Relaxed structures: P6222 CrSi2(10-10) on I-42d CuGaS2(110)

3 cells of CrSi2(10-10) on 2 of CuGaS2(110), with [1-21-3] along [1-10]; the film is strained by −1.4% and −3.6% in the plane and +1.5% along its normal. The learned potential PET-MAD placed the film on the substrate, for up to three pairs of terminations. DFT then relaxed up to 6 Å on each side of the interface, with the rest of the substrate held and the rest of the film rigid, and the same atoms of each slab alone.

The interface (54 Cr, 24 Cu, 24 Ga, 48 S and 108 Si atoms), relaxed in r2SCAN+rVV10:
258
Lattice="4.3727 6.0972 0 -8.5019 6.0972 0 0 0 60.48" pbc="T T F"
S -3.189 2.337 7.566
S -5.254 8.434 7.566
S -7.486 5.406 7.89
S -1.048 5.406 7.89
Cu -1.369 3.237 8.419
Ga -5.573 6.471 8.41
Ga 0.864 6.471 8.41
Cu -3.434 9.334 8.419
Cu -6.149 8.968 9.587
Cu 0.289 8.968 9.587
S 0.088 2.283 9.798
S -4.242 5.25 9.765
S 2.195 5.25 9.765
Ga -2.126 6.092 9.762
Ga 4.312 6.092 9.762
S -1.976 8.38 9.798
S -3.174 2.287 11.631
Ga -1.013 3.061 11.641
S -7.455 5.346 11.649
S -1.018 5.346 11.649
Cu -5.294 6.093 11.627
Cu 1.143 6.093 11.627
S -5.239 8.384 11.631
Ga -3.078 9.158 11.641
Cu 0 0 13.518
S 0.029 2.285 13.519
Ga -4.251 3.049 13.518
Ga 2.186 3.049 13.518
S -4.22 5.337 13.516
S 2.218 5.337 13.516
Cu -2.065 6.097 13.518
S -2.035 8.382 13.519
S -3.187 2.288 15.395
Cu -1.032 3.049 15.393
S -1.003 5.334 15.392
Ga -5.283 6.097 15.393
Ga 1.154 6.097 15.393
S -5.252 8.385 15.395
Cu -3.097 9.146 15.393
S -3.067 11.431 15.392
Ga 0 0 17.269
S 0.031 2.288 17.267
Cu -4.251 3.049 17.269
Cu 2.186 3.049 17.269
S -4.221 5.334 17.271
S 2.216 5.334 17.271
Ga -2.065 6.097 17.269
S -2.033 8.385 17.267
Ga -1.032 3.049 19.145
S -7.438 5.337 19.147
S -1.001 5.337 19.147
Cu -5.283 6.097 19.145
Cu 1.154 6.097 19.145
S -5.254 8.382 19.143
S 1.183 8.382 19.143
Ga -3.097 9.146 19.145
Cu 0 0 21.021
S 0.029 2.285 21.022
Ga -4.251 3.049 21.021
Ga 2.186 3.049 21.021
S -4.22 5.337 21.019
S 2.218 5.337 21.019
Cu -2.065 6.097 21.021
S -2.035 8.382 21.022
S -3.187 2.288 22.898
Cu -1.032 3.049 22.896
S -1.003 5.334 22.895
Ga -5.283 6.097 22.896
Ga 1.154 6.097 22.896
S -5.252 8.385 22.898
Cu -3.097 9.146 22.896
S -3.067 11.431 22.895
S 0.094 2.253 24.691
Cu 2.196 3.103 24.732
S -4.183 5.307 24.731
Cu -4.22 3.033 24.814
S 2.191 5.359 24.814
Ga -2.047 6.157 24.761
S -2.018 8.434 24.779
Ga -4.125 12.151 24.804
Ga -1 3.014 26.495
Cu -5.392 5.987 26.514
S -5.207 8.281 26.483
S -0.997 5.352 26.642
S -3.135 2.293 26.677
Ga -3.059 9.14 26.724
Cu 1.182 6.09 26.773
S -3.182 11.448 26.756
S -4.573 5.215 28.443
S 0.015 2.518 28.495
Cu -2.279 6.06 28.464
S -1.92 8.358 28.513
Ga -6.143 8.801 28.469
Ga -3.071 3.51 28.671
S 2.384 5.565 28.669
Cu 0.144 0.214 29.216
Cr -1.13 9.916 30.141
Cr -1.139 3.827 30.223
Cr -5.358 10.08 30.283
Si -6.535 5.883 30.664
Si -2.221 5.861 30.751
Si 1.948 5.981 30.772
Si -5.188 7.946 31.058
Si -3.356 3.821 31.236
Si 0.98 3.846 31.265
Si -3.249 9.928 31.291
Si -1.199 1.858 31.371
Si -1.09 7.93 31.361
Cr 4.2 5.942 32.032
Cr -4.378 5.926 32.072
Cr -0.084 5.912 32.092
Si -1.188 3.868 32.64
Si -5.418 9.902 32.63
Si -1.101 9.96 32.638
Si 0.949 1.861 32.681
Si -3.278 7.946 32.693
Si 1.027 7.945 32.684
Si -6.529 5.918 33.212
Si -2.248 5.9 33.279
Si 2.061 5.88 33.303
Cr 0.951 3.868 33.948
Cr -3.26 9.985 33.935
Cr -1.216 1.84 33.96
Cr -3.344 3.875 33.951
Cr -5.433 7.937 33.984
Cr -1.141 7.942 33.965
Si -4.394 5.909 34.579
Si -0.096 5.905 34.59
Si 4.212 5.91 34.594
Si 0.924 1.84 35.208
Si -1.191 3.874 35.209
Si -3.294 7.936 35.207
Si 0.999 7.936 35.205
Si -5.396 9.971 35.203
Si -1.11 9.974 35.209
Cr -6.535 5.897 35.87
Cr -2.24 5.899 35.869
Cr 2.051 5.898 35.862
Si -1.226 1.836 36.496
Si -3.335 3.869 36.496
Si 0.957 3.869 36.496
Si -5.437 7.934 36.496
Si -1.145 7.934 36.496
Si -3.254 9.966 36.496
Si -4.385 5.902 37.131
Si -0.094 5.902 37.131
Si 4.198 5.902 37.131
Cr 0.923 1.838 37.764
Cr -1.191 3.873 37.767
Cr -3.288 7.935 37.764
Cr 1.004 7.935 37.764
Cr -5.401 9.97 37.767
Cr -1.11 9.97 37.767
Si -6.532 5.902 38.425
Si -2.24 5.902 38.425
Si 2.051 5.902 38.425
Si -1.234 1.845 39.033
Si -3.328 3.862 39.035
Si 0.964 3.862 39.035
Si -5.444 7.942 39.033
Si -1.153 7.942 39.033
Si -3.247 9.959 39.035
Cr -4.387 5.902 39.683
Cr -0.095 5.902 39.683
Cr 4.196 5.902 39.683
Si 0.92 1.837 40.328
Si -1.189 3.869 40.328
Si -3.291 7.934 40.328
Si 1.001 7.934 40.328
Si -5.399 9.966 40.328
Si -1.108 9.966 40.328
Si -6.531 5.902 40.963
Si -2.239 5.902 40.963
Si 2.052 5.902 40.963
Cr -1.223 1.838 41.597
Cr -3.337 3.873 41.599
Cr 0.955 3.873 41.599
Cr -5.433 7.935 41.597
Cr -1.142 7.935 41.597
Cr -3.255 9.97 41.599
Si -4.386 5.902 42.257
Si -0.094 5.902 42.257
Si 4.197 5.902 42.257
Si 0.912 1.845 42.866
Si -1.182 3.862 42.867
Si -3.298 7.942 42.866
Si 0.993 7.942 42.866
Si -5.392 9.959 42.867
Si -1.101 9.959 42.867
Cr -6.532 5.902 43.515
Cr -2.241 5.902 43.515
Cr 2.051 5.902 43.515
Si -1.226 1.836 44.16
Si -3.335 3.869 44.16
Si 0.957 3.869 44.16
Si -5.437 7.934 44.16
Si -1.145 7.934 44.16
Si -3.254 9.966 44.16
Si -4.385 5.902 44.795
Si -0.094 5.902 44.795
Si 4.198 5.902 44.795
Cr 0.923 1.838 45.429
Cr -1.191 3.873 45.431
Cr -3.288 7.935 45.429
Cr 1.004 7.935 45.429
Cr -5.401 9.97 45.431
Cr -1.11 9.97 45.431
Si -6.532 5.902 46.089
Si -2.24 5.902 46.089
Si 2.051 5.902 46.089
Si -1.234 1.845 46.698
Si -3.328 3.862 46.7
Si 0.964 3.862 46.7
Si -5.444 7.942 46.698
Si -1.153 7.942 46.698
Si -3.247 9.959 46.7
Cr -4.387 5.902 47.347
Cr -0.095 5.902 47.347
Cr 4.196 5.902 47.347
Si 0.914 1.829 48.024
Si -1.189 3.873 47.974
Si -3.296 7.926 48.024
Si 0.996 7.926 48.024
Si -5.399 9.97 47.974
Si -1.108 9.97 47.974
Si -6.517 5.902 48.65
Si -2.225 5.902 48.65
Si 2.066 5.902 48.65
Cr -1.23 1.84 49.229
Cr -3.334 3.877 49.191
Cr 0.957 3.877 49.191
Cr -5.44 7.937 49.229
Cr -1.149 7.937 49.229
Cr -3.253 9.975 49.191
Si -4.358 5.92 50.014
Si -0.067 5.92 50.014
Si 4.225 5.92 50.014
Si -1.192 3.851 50.461
Si -5.402 9.948 50.461
Si -1.111 9.948 50.461
Si 0.888 1.947 50.623
Si -3.322 8.044 50.623
Si 0.97 8.044 50.623
Cr -6.505 5.886 51.153
Cr -2.213 5.886 51.153
Cr 2.078 5.886 51.153
Si -1.26 1.897 52.016
Si -5.471 7.995 52.016
Si -1.179 7.995 52.016
Si -2.993 3.936 52.184
Si 1.299 3.936 52.184
Si -2.911 10.033 52.184
Si -4.392 5.912 52.56
Si -0.1 5.912 52.56
Si 4.191 5.912 52.56
Cr 0.902 1.839 52.949
Cr -3.308 7.937 52.949
Cr 0.983 7.937 52.949

The strained slab of P6222 CrSi2(10-10) alone (54 Cr and 108 Si atoms), relaxed in r2SCAN+rVV10:
162
Lattice="4.3727 6.0972 0 -8.5019 6.0972 0 0 0 35.84" pbc="T T F"
Cr -5.421 3.95 6.615
Cr -1.13 3.944 6.613
Cr -5.338 10.046 6.615
Si -6.529 5.923 7.005
Si -2.231 5.918 7.011
Si 2.059 5.921 7.008
Si -1.129 1.856 7.61
Si -3.301 3.856 7.559
Si 0.99 3.862 7.56
Si -5.333 7.953 7.601
Si -1.038 7.954 7.598
Si -3.219 9.957 7.561
Cr -4.349 5.926 8.406
Cr -0.058 5.927 8.409
Cr 4.234 5.925 8.408
Si 0.96 1.857 8.999
Si -1.169 3.863 8.966
Si -3.25 7.954 9
Si 1.041 7.953 9.002
Si -5.38 9.958 8.966
Si -1.088 9.958 8.966
Si -6.509 5.909 9.566
Si -2.217 5.91 9.568
Si 2.074 5.908 9.567
Cr -1.202 1.849 10.283
Cr -3.325 3.884 10.262
Cr 0.966 3.883 10.262
Cr -5.412 7.947 10.284
Cr -1.121 7.947 10.285
Cr -3.244 9.981 10.262
Si -4.367 5.914 10.908
Si -0.075 5.915 10.909
Si 4.217 5.915 10.908
Si 0.939 1.845 11.522
Si -1.174 3.881 11.525
Si -3.272 7.942 11.523
Si 1.02 7.943 11.523
Si -5.384 9.978 11.525
Si -1.092 9.978 11.525
Cr -6.515 5.904 12.191
Cr -2.223 5.904 12.191
Cr 2.068 5.904 12.191
Si -1.209 1.842 12.817
Si -3.318 3.875 12.817
Si 0.974 3.875 12.817
Si -5.42 7.94 12.817
Si -1.128 7.94 12.817
Si -3.237 9.972 12.817
Si -4.368 5.908 13.452
Si -0.077 5.908 13.452
Si 4.215 5.908 13.452
Cr 0.94 1.843 14.086
Cr -1.174 3.878 14.088
Cr -3.271 7.941 14.086
Cr 1.021 7.941 14.086
Cr -5.384 9.976 14.088
Cr -1.093 9.976 14.088
Si -6.514 5.908 14.746
Si -2.223 5.908 14.746
Si 2.069 5.908 14.746
Si -1.217 1.85 15.355
Si -3.311 3.868 15.356
Si 0.981 3.868 15.356
Si -5.427 7.948 15.355
Si -1.136 7.948 15.355
Si -3.229 9.965 15.356
Cr -4.37 5.908 16.004
Cr -0.078 5.908 16.004
Cr 4.213 5.908 16.004
Si 0.937 1.842 16.649
Si -1.172 3.875 16.649
Si -3.274 7.94 16.649
Si 1.018 7.94 16.649
Si -5.382 9.972 16.649
Si -1.091 9.972 16.649
Si -6.514 5.908 17.284
Si -2.222 5.908 17.284
Si 2.069 5.908 17.284
Cr -1.206 1.843 17.918
Cr -3.32 3.878 17.92
Cr 0.972 3.878 17.92
Cr -5.416 7.941 17.918
Cr -1.125 7.941 17.918
Cr -3.238 9.976 17.92
Si -4.369 5.908 18.578
Si -0.077 5.908 18.578
Si 4.214 5.908 18.578
Si 0.929 1.85 19.187
Si -1.165 3.868 19.188
Si -3.281 7.948 19.187
Si 1.01 7.948 19.187
Si -5.375 9.965 19.188
Si -1.084 9.965 19.188
Cr -6.515 5.908 19.836
Cr -2.224 5.908 19.836
Cr 2.068 5.908 19.836
Si -1.209 1.842 20.482
Si -3.318 3.875 20.481
Si 0.974 3.875 20.481
Si -5.42 7.94 20.482
Si -1.128 7.94 20.482
Si -3.237 9.972 20.481
Si -4.368 5.908 21.116
Si -0.077 5.908 21.116
Si 4.215 5.908 21.116
Cr 0.94 1.843 21.75
Cr -3.271 7.941 21.75
Cr 1.021 7.941 21.75
Cr -1.174 3.878 21.752
Cr -5.384 9.976 21.752
Cr -1.093 9.976 21.752
Si -6.514 5.908 22.41
Si -2.223 5.908 22.41
Si 2.069 5.908 22.41
Si -1.217 1.85 23.019
Si -3.311 3.868 23.021
Si 0.981 3.868 23.021
Si -5.427 7.948 23.019
Si -1.136 7.948 23.019
Si -3.229 9.965 23.021
Cr -4.37 5.908 23.668
Cr -0.078 5.908 23.668
Cr 4.213 5.908 23.668
Si 0.932 1.834 24.345
Si -1.172 3.878 24.295
Si -3.279 7.932 24.345
Si 1.013 7.932 24.345
Si -5.382 9.976 24.295
Si -1.091 9.976 24.295
Si -6.5 5.908 24.971
Si -2.208 5.908 24.971
Si 2.083 5.908 24.971
Cr -3.317 3.883 25.512
Cr 0.974 3.883 25.512
Cr -3.236 9.981 25.512
Cr -1.213 1.846 25.55
Cr -5.423 7.943 25.55
Cr -1.132 7.943 25.55
Si -4.341 5.926 26.335
Si -0.05 5.926 26.335
Si 4.242 5.926 26.335
Si -1.175 3.857 26.782
Si -5.385 9.954 26.782
Si -1.094 9.954 26.782
Si 0.905 1.953 26.944
Si -3.305 8.05 26.944
Si 0.987 8.05 26.944
Cr -6.487 5.891 27.474
Cr -2.196 5.891 27.474
Cr 2.096 5.891 27.474
Si -1.243 1.903 28.337
Si -5.454 8 28.337
Si -1.162 8 28.337
Si -2.975 3.942 28.505
Si 1.316 3.942 28.505
Si -2.894 10.039 28.505
Si -4.375 5.918 28.881
Si -0.083 5.918 28.881
Si 4.209 5.918 28.881
Cr 0.919 1.845 29.27
Cr -3.291 7.942 29.27
Cr 1 7.942 29.27
